Relaxed structures from a DFT study of the reaction Zn (adatom) + In (top layer) → Zn (top layer) + In (adatom) (incorporation of an adatom) on clean InN(10-10)

They can include metastable forms and reference structures, such as a clean host or a free molecule. Learned potentials proposed many of the starting structures, and made any amorphous part.

A slab (H16In48N48Zn), relaxed in r2SCAN+rVV10 with the first 48 atoms held:
113
Lattice="14.1508 0 0 0 11.4112 0 0 0 22.5" pbc="T T F"
H 0 5.147 6
H 3.538 5.147 6
H 7.075 5.147 6
H 10.613 5.147 6
H 0 10.852 6
H 3.538 10.852 6
H 7.075 10.852 6
H 10.613 10.852 6
H 0 2.487 6.701
H 3.538 2.487 6.701
H 7.075 2.487 6.701
H 10.613 2.487 6.701
H 0 8.193 6.701
H 3.538 8.193 6.701
H 7.075 8.193 6.701
H 10.613 8.193 6.701
In 0 0 7.658
In 3.538 0 7.658
In 7.075 0 7.658
In 10.613 0 7.658
N 0 2.165 7.658
N 3.538 2.165 7.658
N 7.075 2.165 7.658
N 10.613 2.165 7.658
In 0 5.706 7.658
In 3.538 5.706 7.658
In 7.075 5.706 7.658
In 10.613 5.706 7.658
N 0 7.87 7.658
N 3.538 7.87 7.658
N 7.075 7.87 7.658
N 10.613 7.87 7.658
In 1.769 2.853 8.68
In 5.307 2.853 8.68
In 8.844 2.853 8.68
In 12.382 2.853 8.68
N 1.769 5.018 8.68
N 5.307 5.018 8.68
N 8.844 5.018 8.68
N 12.382 5.018 8.68
In 1.769 8.558 8.68
In 5.307 8.558 8.68
In 8.844 8.558 8.68
In 12.382 8.558 8.68
N 1.769 10.723 8.68
N 5.307 10.723 8.68
N 8.844 10.723 8.68
N 12.382 10.723 8.68
N 1.789 2.137 10.709
N 5.306 2.133 10.698
N 8.824 2.138 10.707
N 12.382 2.13 10.706
In 1.766 5.649 10.736
In 8.846 5.649 10.737
In 5.306 5.653 10.732
In 12.382 5.651 10.739
N 1.765 7.834 10.701
N 5.307 7.834 10.699
N 8.848 7.833 10.702
N 12.382 7.835 10.704
In 1.77 11.373 10.735
In 5.307 11.376 10.723
In 8.844 11.373 10.734
In 12.382 11.363 10.742
In 0.009 2.839 11.697
In 10.604 2.839 11.697
In 3.567 2.86 11.737
In 7.046 2.86 11.737
In 3.537 8.53 11.689
In 7.077 8.53 11.69
In 10.614 8.554 11.694
In 14.149 8.554 11.693
N 0 4.993 11.765
N 3.538 5.013 11.76
N 7.074 5.014 11.759
N 10.614 4.994 11.766
N 0.006 10.708 11.777
N 3.551 10.687 11.763
N 7.063 10.687 11.763
N 10.607 10.708 11.775
N 0 2.116 13.787
N 3.577 2.142 13.79
N 7.036 2.143 13.789
N 10.613 2.114 13.786
N 0.003 7.82 13.777
N 3.536 7.811 13.781
N 7.077 7.811 13.783
N 10.61 7.821 13.778
In 3.494 11.409 13.813
In 7.118 11.409 13.814
In 3.559 5.625 13.884
In 7.055 5.626 13.883
In 0.005 5.661 13.881
In 10.607 5.662 13.881
In -0.001 11.376 13.898
In 10.613 11.375 13.896
In 1.789 2.993 14.536
In 8.824 2.993 14.535
In 12.381 3.01 14.54
In 1.767 8.704 14.537
In 8.845 8.703 14.54
In 12.383 8.699 14.54
In 5.306 8.63 14.553
N 1.771 5.015 14.819
N 5.308 5.002 14.831
N 8.842 5.016 14.82
N 12.381 5.03 14.824
N 1.788 10.726 14.839
N 8.825 10.726 14.838
N 12.382 10.718 14.837
N 5.306 10.689 14.863
In 5.307 2.938 14.976
Zn 5.307 0.66 16.202

A slab (H16In48N48Zn), relaxed in r2SCAN+rVV10 with the first 48 atoms held:
113
Lattice="14.1508 0 0 0 11.4112 0 0 0 22.5" pbc="T T F"
H 0 5.147 6
H 3.538 5.147 6
H 7.075 5.147 6
H 10.613 5.147 6
H 0 10.852 6
H 3.538 10.852 6
H 7.075 10.852 6
H 10.613 10.852 6
H 0 2.487 6.701
H 3.538 2.487 6.701
H 7.075 2.487 6.701
H 10.613 2.487 6.701
H 0 8.193 6.701
H 3.538 8.193 6.701
H 7.075 8.193 6.701
H 10.613 8.193 6.701
In 0 0 7.658
In 3.538 0 7.658
In 7.075 0 7.658
In 10.613 0 7.658
N 0 2.165 7.658
N 3.538 2.165 7.658
N 7.075 2.165 7.658
N 10.613 2.165 7.658
In 0 5.706 7.658
In 3.538 5.706 7.658
In 7.075 5.706 7.658
In 10.613 5.706 7.658
N 0 7.87 7.658
N 3.538 7.87 7.658
N 7.075 7.87 7.658
N 10.613 7.87 7.658
In 1.769 2.853 8.68
In 5.307 2.853 8.68
In 8.844 2.853 8.68
In 12.382 2.853 8.68
N 1.769 5.018 8.68
N 5.307 5.018 8.68
N 8.844 5.018 8.68
N 12.382 5.018 8.68
In 1.769 8.558 8.68
In 5.307 8.558 8.68
In 8.844 8.558 8.68
In 12.382 8.558 8.68
N 1.769 10.723 8.68
N 5.307 10.723 8.68
N 8.844 10.723 8.68
N 12.382 10.723 8.68
N 1.781 2.142 10.718
N 5.289 2.13 10.692
N 8.862 2.13 10.692
N 12.37 2.142 10.718
In 5.273 5.667 10.708
In 8.878 5.667 10.708
N 1.772 7.827 10.707
N 5.299 7.839 10.703
N 8.852 7.839 10.703
N 12.379 7.828 10.707
In 1.769 11.368 10.738
In 5.291 11.367 10.729
In 8.86 11.367 10.729
In 12.381 11.368 10.738
In 1.779 5.645 10.759
In 12.372 5.645 10.759
N 7.075 4.963 11.639
In 0 2.844 11.704
In 3.556 2.85 11.731
In 7.076 2.805 11.673
In 10.595 2.849 11.731
In 0 8.547 11.699
In 3.534 8.545 11.712
In 10.617 8.545 11.712
In 7.076 8.585 11.658
N 7.075 10.72 11.734
N 0 5 11.789
N 3.562 5.008 11.837
N 10.589 5.008 11.837
N 0 10.704 11.766
N 3.534 10.702 11.776
N 10.617 10.702 11.776
In 7.075 5.721 13.605
N 7.076 2.105 13.713
N 7.075 7.851 13.738
N 0 2.122 13.796
N 3.569 2.142 13.825
N 10.582 2.142 13.825
N 0 7.82 13.79
N 3.551 7.804 13.807
N 10.6 7.804 13.807
In 7.075 11.371 13.841
In 0 5.666 13.908
In 0 11.372 13.882
In 3.535 11.384 13.885
In 10.615 11.384 13.885
In 3.594 5.653 13.967
In 10.557 5.653 13.967
In 5.312 8.726 14.545
In 8.839 8.726 14.545
In 1.773 2.996 14.566
In 12.378 2.996 14.566
In 1.773 8.704 14.552
In 12.378 8.704 14.552
In 5.357 2.865 14.712
In 8.794 2.865 14.712
N 1.789 5.021 14.849
N 12.362 5.021 14.849
N 1.77 10.727 14.823
N 5.315 10.747 14.819
N 8.836 10.747 14.819
N 12.38 10.727 14.823
N 5.474 5.004 14.898
N 8.677 5.004 14.898
Zn 7.075 4.628 16.128

A slab (H16In48N48Zn), relaxed in r2SCAN+rVV10 with the first 48 atoms held:
113
Lattice="14.1508 0 0 0 11.4112 0 0 0 22.5" pbc="T T F"
H 0 5.147 6
H 3.538 5.147 6
H 7.075 5.147 6
H 10.613 5.147 6
H 0 10.852 6
H 3.538 10.852 6
H 7.075 10.852 6
H 10.613 10.852 6
H 0 2.487 6.701
H 3.538 2.487 6.701
H 7.075 2.487 6.701
H 10.613 2.487 6.701
H 0 8.193 6.701
H 3.538 8.193 6.701
H 7.075 8.193 6.701
H 10.613 8.193 6.701
In 0 0 7.658
In 3.538 0 7.658
In 7.075 0 7.658
In 10.613 0 7.658
N 0 2.165 7.658
N 3.538 2.165 7.658
N 7.075 2.165 7.658
N 10.613 2.165 7.658
In 0 5.706 7.658
In 3.538 5.706 7.658
In 7.075 5.706 7.658
In 10.613 5.706 7.658
N 0 7.87 7.658
N 3.538 7.87 7.658
N 7.075 7.87 7.658
N 10.613 7.87 7.658
In 1.769 2.853 8.68
In 5.307 2.853 8.68
In 8.844 2.853 8.68
In 12.382 2.853 8.68
N 1.769 5.018 8.68
N 5.307 5.018 8.68
N 8.844 5.018 8.68
N 12.382 5.018 8.68
In 1.769 8.558 8.68
In 5.307 8.558 8.68
In 8.844 8.558 8.68
In 12.382 8.558 8.68
N 1.769 10.723 8.68
N 5.307 10.723 8.68
N 8.844 10.723 8.68
N 12.382 10.723 8.68
N 1.769 2.133 10.707
N 5.315 2.138 10.708
N 8.844 2.128 10.698
N 12.374 2.138 10.707
In 1.769 5.653 10.741
In 5.306 5.652 10.737
In 8.844 5.661 10.728
In 12.383 5.652 10.736
N 1.769 7.834 10.703
N 5.305 7.831 10.702
N 8.844 7.837 10.703
N 12.383 7.831 10.702
In 1.769 11.363 10.737
In 5.303 11.369 10.733
In 8.844 11.362 10.733
In 12.385 11.369 10.733
In 3.542 2.845 11.699
In 7.094 2.841 11.715
In 10.595 2.841 11.714
In 14.146 2.845 11.7
In 0 8.551 11.696
In 3.538 8.551 11.696
In 7.072 8.552 11.691
In 10.616 8.552 11.691
N 3.54 4.999 11.774
N 7.084 4.997 11.768
N 10.605 4.997 11.767
N 14.148 4.999 11.774
N -0.001 10.706 11.767
N 3.538 10.706 11.767
N 7.072 10.703 11.755
N 10.616 10.702 11.755
N 3.543 2.121 13.787
N 7.086 2.12 13.781
N 10.603 2.119 13.78
N 14.145 2.121 13.788
In 10.619 5.667 13.849
N 0.001 7.818 13.781
N 3.537 7.818 13.781
N 7.076 7.824 13.779
N 10.612 7.824 13.779
In 3.542 5.663 13.893
In 7.07 5.667 13.851
In 14.146 5.663 13.893
In 0.001 11.376 13.883
In 3.536 11.376 13.883
In 7.057 11.372 13.861
In 10.631 11.372 13.861
In 1.769 3 14.549
In 1.769 8.707 14.545
In 5.304 8.707 14.544
In 8.844 8.729 14.529
In 12.384 8.706 14.544
In 5.32 2.997 14.552
In 12.368 2.997 14.552
In 8.845 2.762 14.797
N 1.769 5.02 14.83
N 5.322 5.022 14.835
N 8.845 5.01 14.836
N 12.366 5.022 14.835
N 1.769 10.727 14.824
N 5.304 10.726 14.825
N 12.385 10.725 14.825
N 8.844 10.752 14.797
Zn 8.857 4.525 16.705

A slab (H16In48N48Zn), relaxed in r2SCAN+rVV10 with the first 48 atoms held:
113
Lattice="14.1508 0 0 0 11.4112 0 0 0 22.5" pbc="T T F"
H 0 5.147 6
H 3.538 5.147 6
H 7.075 5.147 6
H 10.613 5.147 6
H 0 10.852 6
H 3.538 10.852 6
H 7.075 10.852 6
H 10.613 10.852 6
H 0 2.487 6.701
H 3.538 2.487 6.701
H 7.075 2.487 6.701
H 10.613 2.487 6.701
H 0 8.193 6.701
H 3.538 8.193 6.701
H 7.075 8.193 6.701
H 10.613 8.193 6.701
In 0 0 7.658
In 3.538 0 7.658
In 7.075 0 7.658
In 10.613 0 7.658
N 0 2.165 7.658
N 3.538 2.165 7.658
N 7.075 2.165 7.658
N 10.613 2.165 7.658
In 0 5.706 7.658
In 3.538 5.706 7.658
In 7.075 5.706 7.658
In 10.613 5.706 7.658
N 0 7.87 7.658
N 3.538 7.87 7.658
N 7.075 7.87 7.658
N 10.613 7.87 7.658
In 1.769 2.853 8.68
In 5.307 2.853 8.68
In 8.844 2.853 8.68
In 12.382 2.853 8.68
N 1.769 5.018 8.68
N 5.307 5.018 8.68
N 8.844 5.018 8.68
N 12.382 5.018 8.68
In 1.769 8.558 8.68
In 5.307 8.558 8.68
In 8.844 8.558 8.68
In 12.382 8.558 8.68
N 1.769 10.723 8.68
N 5.307 10.723 8.68
N 8.844 10.723 8.68
N 12.382 10.723 8.68
N 1.768 2.132 10.701
N 5.306 2.123 10.689
N 8.845 2.132 10.701
N 12.382 2.136 10.709
In 1.764 5.655 10.734
In 5.306 5.664 10.721
In 8.849 5.656 10.734
In 12.382 5.651 10.746
N 1.77 7.835 10.705
N 5.307 7.84 10.704
N 8.843 7.835 10.705
N 12.382 7.832 10.704
In 1.771 11.363 10.739
In 5.306 11.359 10.736
In 8.843 11.363 10.739
In 12.382 11.364 10.738
In 0.005 2.846 11.704
In 3.548 2.826 11.702
In 7.065 2.825 11.701
In 10.608 2.846 11.704
N 3.545 4.989 11.747
N 7.068 4.988 11.745
In -0.001 8.55 11.7
In 10.614 8.55 11.7
In 3.537 8.561 11.694
In 7.077 8.561 11.694
N 0.005 5.002 11.783
N 10.608 5.002 11.783
N 0 10.704 11.767
N 3.539 10.71 11.777
N 7.074 10.711 11.776
N 10.613 10.705 11.768
N 0.016 2.128 13.793
N 10.597 2.128 13.793
N 3.606 2.161 13.779
N 7.008 2.161 13.779
In 3.529 5.635 13.825
In 7.085 5.635 13.82
N 0.008 7.821 13.788
N 3.546 7.792 13.776
N 7.068 7.793 13.776
N 10.605 7.821 13.788
In 3.557 0.015 13.893
In 7.056 0.015 13.893
In 0.014 5.662 13.907
In 10.599 5.662 13.908
In 0.005 11.381 13.883
In 10.608 11.381 13.883
Zn 5.307 2.966 14.325
In 1.821 2.987 14.539
In 8.792 2.987 14.539
In 12.382 2.999 14.547
In 1.785 8.719 14.53
In 5.307 8.721 14.51
In 8.828 8.719 14.53
In 12.382 8.708 14.54
N 5.308 4.88 14.789
N 12.382 5.021 14.83
N 1.784 10.737 14.809
N 5.307 10.719 14.825
N 8.829 10.737 14.809
N 12.382 10.73 14.815
N 1.797 5.016 14.851
N 8.815 5.016 14.852
In 5.329 5.357 16.859

A slab (H16In48N48Zn), relaxed in r2SCAN+rVV10 with the first 48 atoms held:
113
Lattice="14.1508 0 0 0 11.4112 0 0 0 22.5" pbc="T T F"
H 0 5.147 6
H 3.538 5.147 6
H 7.075 5.147 6
H 10.613 5.147 6
H 0 10.852 6
H 3.538 10.852 6
H 7.075 10.852 6
H 10.613 10.852 6
H 0 2.487 6.701
H 3.538 2.487 6.701
H 7.075 2.487 6.701
H 10.613 2.487 6.701
H 0 8.193 6.701
H 3.538 8.193 6.701
H 7.075 8.193 6.701
H 10.613 8.193 6.701
In 0 0 7.658
In 3.538 0 7.658
In 7.075 0 7.658
In 10.613 0 7.658
N 0 2.165 7.658
N 3.538 2.165 7.658
N 7.075 2.165 7.658
N 10.613 2.165 7.658
In 0 5.706 7.658
In 3.538 5.706 7.658
In 7.075 5.706 7.658
In 10.613 5.706 7.658
N 0 7.87 7.658
N 3.538 7.87 7.658
N 7.075 7.87 7.658
N 10.613 7.87 7.658
In 1.769 2.853 8.68
In 5.307 2.853 8.68
In 8.844 2.853 8.68
In 12.382 2.853 8.68
N 1.769 5.018 8.68
N 5.307 5.018 8.68
N 8.844 5.018 8.68
N 12.382 5.018 8.68
In 1.769 8.558 8.68
In 5.307 8.558 8.68
In 8.844 8.558 8.68
In 12.382 8.558 8.68
N 1.769 10.723 8.68
N 5.307 10.723 8.68
N 8.844 10.723 8.68
N 12.382 10.723 8.68
N 1.776 2.135 10.706
N 5.291 2.121 10.685
N 8.854 2.13 10.699
N 12.382 2.138 10.711
In 5.278 5.665 10.713
In 8.87 5.667 10.712
N 1.771 7.83 10.705
N 5.304 7.841 10.705
N 8.847 7.842 10.704
N 12.379 7.831 10.707
In 1.776 11.363 10.742
In 5.292 11.358 10.735
In 8.85 11.363 10.736
In 12.384 11.364 10.738
In 1.777 5.648 10.754
In 12.376 5.649 10.756
N 7.077 4.962 11.649
In 0.009 2.844 11.707
In 3.549 2.84 11.722
In 7.059 2.802 11.68
In 10.611 2.853 11.702
In 0.002 8.548 11.701
In 3.534 8.546 11.71
In 10.616 8.547 11.709
In 7.075 8.586 11.673
N 0 5 11.783
N 3.554 5.003 11.806
N 10.593 5.011 11.821
N 0.001 10.704 11.766
N 3.538 10.701 11.787
N 7.073 10.728 11.764
N 10.616 10.703 11.771
In 7.064 5.667 13.652
N 7.081 7.813 13.745
N 0.016 2.126 13.797
N 10.596 2.144 13.796
N 3.624 2.168 13.797
N 6.995 2.157 13.762
N 0.006 7.822 13.79
N 3.549 7.778 13.792
N 10.591 7.816 13.805
In 3.566 0.018 13.904
In 7.043 0.014 13.884
In 3.593 5.618 13.946
In 0.011 5.663 13.905
In 0.008 11.377 13.883
In 10.611 11.389 13.881
In 10.556 5.662 13.959
Zn 5.313 3.012 14.349
In 8.777 2.964 14.509
In 1.79 8.712 14.537
In 5.308 8.706 14.514
In 8.824 8.745 14.528
In 12.38 8.705 14.543
In 1.826 2.982 14.55
In 12.39 3.005 14.551
N 5.432 4.911 14.829
N 1.786 5.008 14.841
N 12.363 5.028 14.833
N 1.786 10.733 14.805
N 5.312 10.704 14.831
N 12.38 10.728 14.81
N 8.826 10.761 14.805
N 8.7 5.011 14.903
In 6.772 5.081 16.636

A slab (H16In48N48Zn), relaxed in r2SCAN+rVV10 with the first 48 atoms held:
113
Lattice="14.1508 0 0 0 11.4112 0 0 0 22.5" pbc="T T F"
H 0 5.147 6
H 3.538 5.147 6
H 7.075 5.147 6
H 10.613 5.147 6
H 0 10.852 6
H 3.538 10.852 6
H 7.075 10.852 6
H 10.613 10.852 6
H 0 2.487 6.701
H 3.538 2.487 6.701
H 7.075 2.487 6.701
H 10.613 2.487 6.701
H 0 8.193 6.701
H 3.538 8.193 6.701
H 7.075 8.193 6.701
H 10.613 8.193 6.701
In 0 0 7.658
In 3.538 0 7.658
In 7.075 0 7.658
In 10.613 0 7.658
N 0 2.165 7.658
N 3.538 2.165 7.658
N 7.075 2.165 7.658
N 10.613 2.165 7.658
In 0 5.706 7.658
In 3.538 5.706 7.658
In 7.075 5.706 7.658
In 10.613 5.706 7.658
N 0 7.87 7.658
N 3.538 7.87 7.658
N 7.075 7.87 7.658
N 10.613 7.87 7.658
In 1.769 2.853 8.68
In 5.307 2.853 8.68
In 8.844 2.853 8.68
In 12.382 2.853 8.68
N 1.769 5.018 8.68
N 5.307 5.018 8.68
N 8.844 5.018 8.68
N 12.382 5.018 8.68
In 1.769 8.558 8.68
In 5.307 8.558 8.68
In 8.844 8.558 8.68
In 12.382 8.558 8.68
N 1.769 10.723 8.68
N 5.307 10.723 8.68
N 8.844 10.723 8.68
N 12.382 10.723 8.68
N 1.781 2.134 10.71
N 5.307 2.134 10.699
N 8.831 2.135 10.71
N 12.382 2.133 10.71
In 1.764 5.65 10.736
In 5.306 5.645 10.737
In 8.849 5.65 10.736
In 12.382 5.653 10.738
N 1.76 7.835 10.701
N 5.306 7.83 10.699
N 8.854 7.834 10.7
N 12.382 7.838 10.705
In 1.766 11.37 10.733
In 5.305 11.376 10.719
In 8.849 11.371 10.732
In 12.382 11.365 10.745
In 0.008 2.843 11.708
In 10.605 2.844 11.708
In 3.555 2.857 11.727
In 7.057 2.858 11.726
In 3.533 8.53 11.682
In 7.08 8.527 11.68
In 10.616 8.556 11.697
In 14.148 8.556 11.697
N 7.064 10.684 11.75
N 3.53 5.01 11.756
N 7.083 5.011 11.756
N 10.616 4.998 11.766
N 14.148 4.998 11.765
N 0.006 10.712 11.784
N 3.55 10.687 11.756
N 10.607 10.712 11.784
In 3.509 0.008 13.804
In 7.106 0.006 13.792
N 0.022 2.13 13.801
N 3.623 2.138 13.804
N 6.99 2.136 13.804
N 10.591 2.13 13.801
N 0.002 7.826 13.781
N 3.53 7.82 13.776
N 7.084 7.82 13.776
N 10.61 7.826 13.782
In 3.574 5.63 13.895
In 7.04 5.631 13.895
In 0.008 5.661 13.882
In 10.605 5.661 13.882
In 0.007 11.389 13.904
In 10.606 11.39 13.905
Zn 5.306 3.062 14.372
In 1.835 3.002 14.545
In 8.778 3.001 14.545
In 12.382 3.008 14.546
In 5.307 8.642 14.509
In 1.766 8.713 14.539
In 8.847 8.714 14.539
In 12.382 8.708 14.542
N 5.307 4.91 14.776
N 1.775 5.025 14.815
N 8.838 5.024 14.815
N 12.382 5.03 14.817
N 1.803 10.738 14.84
N 5.31 10.702 14.844
N 8.808 10.74 14.841
N 12.382 10.728 14.831
In 5.361 0.444 16.676

A slab (H16In48N48Zn), relaxed in r2SCAN+rVV10 with the first 48 atoms held:
113
Lattice="14.1508 0 0 0 11.4112 0 0 0 22.5" pbc="T T F"
H 0 5.147 6
H 3.538 5.147 6
H 7.075 5.147 6
H 10.613 5.147 6
H 0 10.852 6
H 3.538 10.852 6
H 7.075 10.852 6
H 10.613 10.852 6
H 0 2.487 6.701
H 3.538 2.487 6.701
H 7.075 2.487 6.701
H 10.613 2.487 6.701
H 0 8.193 6.701
H 3.538 8.193 6.701
H 7.075 8.193 6.701
H 10.613 8.193 6.701
In 0 0 7.658
In 3.538 0 7.658
In 7.075 0 7.658
In 10.613 0 7.658
N 0 2.165 7.658
N 3.538 2.165 7.658
N 7.075 2.165 7.658
N 10.613 2.165 7.658
In 0 5.706 7.658
In 3.538 5.706 7.658
In 7.075 5.706 7.658
In 10.613 5.706 7.658
N 0 7.87 7.658
N 3.538 7.87 7.658
N 7.075 7.87 7.658
N 10.613 7.87 7.658
In 1.769 2.853 8.68
In 5.307 2.853 8.68
In 8.844 2.853 8.68
In 12.382 2.853 8.68
N 1.769 5.018 8.68
N 5.307 5.018 8.68
N 8.844 5.018 8.68
N 12.382 5.018 8.68
In 1.769 8.558 8.68
In 5.307 8.558 8.68
In 8.844 8.558 8.68
In 12.382 8.558 8.68
N 1.769 10.723 8.68
N 5.307 10.723 8.68
N 8.844 10.723 8.68
N 12.382 10.723 8.68
N 1.794 2.129 10.698
N 5.307 2.126 10.693
N 8.836 2.135 10.706
N 12.364 2.133 10.704
In 1.806 5.669 10.708
In 12.35 5.671 10.709
N 1.768 7.844 10.706
N 5.303 7.826 10.705
N 8.85 7.83 10.705
N 12.381 7.846 10.709
In 1.796 11.363 10.735
In 5.31 11.357 10.742
In 8.83 11.363 10.742
In 12.365 11.365 10.731
In 5.303 5.642 10.759
In 8.844 5.648 10.756
N 0 4.963 11.649
In 0.01 2.806 11.654
In 3.565 2.846 11.722
In 7.057 2.837 11.731
In 10.593 2.853 11.702
In 3.544 8.544 11.712
In 7.074 8.542 11.705
In 0.002 8.593 11.672
In 10.606 8.551 11.709
N 0.001 10.736 11.75
N 3.51 5.006 11.812
N 7.081 4.995 11.774
N 10.637 5.011 11.823
N 3.545 10.698 11.786
N 7.073 10.697 11.781
N 10.608 10.706 11.773
In 0.014 5.698 13.626
N 0.018 2.148 13.762
N 6.996 2.139 13.795
N 3.612 2.16 13.795
N 10.596 2.151 13.8
N 0.004 7.84 13.76
N 3.513 7.785 13.796
N 7.082 7.787 13.781
N 10.628 7.82 13.805
In 3.576 0.011 13.903
In 7.03 5.62 13.922
In 0.01 11.396 13.86
In 7.045 11.409 13.907
In 10.596 11.394 13.882
In 3.551 5.627 13.964
In 10.636 5.669 13.952
Zn 5.316 3.037 14.389
In 1.832 2.969 14.51
In 12.385 2.988 14.507
In 1.783 8.747 14.53
In 5.306 8.669 14.533
In 8.828 8.709 14.54
In 12.387 8.746 14.532
In 8.76 2.992 14.556
N 5.288 4.889 14.81
N 8.858 5.015 14.84
N 5.304 10.676 14.831
N 8.834 10.73 14.811
N 1.775 10.763 14.807
N 12.388 10.764 14.805
N 1.625 5.018 14.902
N 12.531 5.035 14.899
In 0.04 5.371 16.629

A slab (H16In48N48Zn), relaxed in r2SCAN+rVV10 with the first 48 atoms held:
113
Lattice="14.1508 0 0 0 11.4112 0 0 0 22.5" pbc="T T F"
H 0 5.147 6
H 3.538 5.147 6
H 7.075 5.147 6
H 10.613 5.147 6
H 0 10.852 6
H 3.538 10.852 6
H 7.075 10.852 6
H 10.613 10.852 6
H 0 2.487 6.701
H 3.538 2.487 6.701
H 7.075 2.487 6.701
H 10.613 2.487 6.701
H 0 8.193 6.701
H 3.538 8.193 6.701
H 7.075 8.193 6.701
H 10.613 8.193 6.701
In 0 0 7.658
In 3.538 0 7.658
In 7.075 0 7.658
In 10.613 0 7.658
N 0 2.165 7.658
N 3.538 2.165 7.658
N 7.075 2.165 7.658
N 10.613 2.165 7.658
In 0 5.706 7.658
In 3.538 5.706 7.658
In 7.075 5.706 7.658
In 10.613 5.706 7.658
N 0 7.87 7.658
N 3.538 7.87 7.658
N 7.075 7.87 7.658
N 10.613 7.87 7.658
In 1.769 2.853 8.68
In 5.307 2.853 8.68
In 8.844 2.853 8.68
In 12.382 2.853 8.68
N 1.769 5.018 8.68
N 5.307 5.018 8.68
N 8.844 5.018 8.68
N 12.382 5.018 8.68
In 1.769 8.558 8.68
In 5.307 8.558 8.68
In 8.844 8.558 8.68
In 12.382 8.558 8.68
N 1.769 10.723 8.68
N 5.307 10.723 8.68
N 8.844 10.723 8.68
N 12.382 10.723 8.68
N 1.778 2.141 10.708
N 5.303 2.117 10.694
N 8.841 2.127 10.707
N 12.381 2.145 10.714
In 5.31 5.644 10.742
In 8.836 5.65 10.739
In 1.79 5.65 10.731
In 12.365 5.652 10.731
N 1.785 7.832 10.695
N 5.308 7.834 10.703
N 8.846 7.839 10.704
N 12.364 7.834 10.698
In 1.811 11.382 10.712
In 12.351 11.384 10.709
In 5.302 11.355 10.759
In 8.838 11.361 10.759
In 0.002 8.515 11.647
In 3.563 2.836 11.737
In 7.057 2.833 11.73
In 10.597 2.842 11.717
In 0.011 2.884 11.68
N 14.149 5.028 11.747
In 7.074 8.545 11.705
In 3.547 8.552 11.697
In 10.603 8.562 11.694
N 0.002 10.672 11.653
N 3.536 4.994 11.761
N 7.081 4.992 11.756
N 10.61 4.998 11.77
N 3.517 10.709 11.836
N 7.072 10.699 11.799
N 10.635 10.719 11.825
In 0.01 0.01 13.627
N 0.004 7.843 13.749
N 0.018 2.145 13.775
N 3.595 2.134 13.811
N 6.998 2.136 13.798
N 10.611 2.127 13.818
N 3.53 7.812 13.778
N 7.081 7.789 13.778
N 10.613 7.846 13.787
In 7.045 0.004 13.927
In 3.588 5.628 13.898
In 7.031 5.613 13.901
In 0.013 5.674 13.859
In 10.592 5.671 13.881
In 3.535 0.009 13.968
In 10.637 11.393 13.951
Zn 5.305 3.025 14.383
In 1.837 3.027 14.541
In 12.385 3.041 14.537
In 1.781 8.693 14.503
In 5.317 8.674 14.539
In 8.818 8.712 14.545
In 12.386 8.695 14.504
In 8.772 2.99 14.551
N 5.303 4.881 14.782
N 1.767 5.047 14.809
N 8.842 5.015 14.814
N 12.388 5.06 14.805
N 8.851 10.731 14.838
N 1.632 10.738 14.906
N 5.287 10.68 14.858
N 12.529 10.742 14.9
In 0.022 11.088 16.637

A slab (H16In48N48Zn), relaxed in r2SCAN+rVV10 with the first 48 atoms held:
113
Lattice="14.1508 0 0 0 11.4112 0 0 0 22.5" pbc="T T F"
H 0 5.147 6
H 3.538 5.147 6
H 7.075 5.147 6
H 10.613 5.147 6
H 0 10.852 6
H 3.538 10.852 6
H 7.075 10.852 6
H 10.613 10.852 6
H 0 2.487 6.701
H 3.538 2.487 6.701
H 7.075 2.487 6.701
H 10.613 2.487 6.701
H 0 8.193 6.701
H 3.538 8.193 6.701
H 7.075 8.193 6.701
H 10.613 8.193 6.701
In 0 0 7.658
In 3.538 0 7.658
In 7.075 0 7.658
In 10.613 0 7.658
N 0 2.165 7.658
N 3.538 2.165 7.658
N 7.075 2.165 7.658
N 10.613 2.165 7.658
In 0 5.706 7.658
In 3.538 5.706 7.658
In 7.075 5.706 7.658
In 10.613 5.706 7.658
N 0 7.87 7.658
N 3.538 7.87 7.658
N 7.075 7.87 7.658
N 10.613 7.87 7.658
In 1.769 2.853 8.68
In 5.307 2.853 8.68
In 8.844 2.853 8.68
In 12.382 2.853 8.68
N 1.769 5.018 8.68
N 5.307 5.018 8.68
N 8.844 5.018 8.68
N 12.382 5.018 8.68
In 1.769 8.558 8.68
In 5.307 8.558 8.68
In 8.844 8.558 8.68
In 12.382 8.558 8.68
N 1.769 10.723 8.68
N 5.307 10.723 8.68
N 8.844 10.723 8.68
N 12.382 10.723 8.68
N 1.779 2.127 10.707
N 5.306 2.132 10.696
N 8.837 2.141 10.708
N 12.379 2.131 10.713
In 1.77 5.65 10.739
In 5.29 5.644 10.735
In 8.856 5.65 10.732
In 12.385 5.652 10.738
N 1.766 7.839 10.704
N 5.289 7.827 10.694
N 8.864 7.832 10.696
N 12.382 7.841 10.707
In 5.276 11.375 10.712
In 8.865 11.381 10.712
In 1.784 11.361 10.758
In 12.377 11.363 10.755
In 0.011 2.84 11.71
In 3.551 2.837 11.737
In 10.607 2.842 11.716
In 7.056 2.881 11.701
N 7.081 5.026 11.741
In 7.074 8.502 11.655
In 0.002 8.555 11.7
In 3.532 8.55 11.699
In 10.619 8.562 11.694
N 7.073 10.658 11.665
N 3.528 4.995 11.762
N 10.619 4.998 11.769
N 14.149 4.997 11.764
N 0.002 10.71 11.787
N 3.563 10.707 11.833
N 10.59 10.72 11.823
In 7.056 0.031 13.636
N 7.076 7.81 13.747
N 0.019 2.13 13.805
N 3.625 2.135 13.809
N 7.002 2.148 13.767
N 10.577 2.127 13.818
N 0.002 7.825 13.784
N 3.54 7.813 13.782
N 10.607 7.844 13.786
In 3.582 5.624 13.902
In 7.026 5.629 13.882
In 0.013 5.658 13.882
In 10.606 5.669 13.88
In 0.011 11.389 13.907
In 10.569 11.393 13.95
In 3.593 0.011 13.962
Zn 5.306 3.048 14.368
In 8.767 3.024 14.539
In 12.38 3.006 14.548
In 1.775 8.707 14.544
In 5.31 8.667 14.504
In 8.825 8.69 14.506
In 12.391 8.714 14.546
In 1.841 2.995 14.551
N 5.313 4.897 14.782
N 1.776 5.02 14.812
N 8.833 5.045 14.807
N 12.38 5.03 14.81
N 1.8 10.727 14.836
N 12.364 10.736 14.834
N 5.45 10.703 14.911
N 8.693 10.736 14.899
In 7.028 11.082 16.647
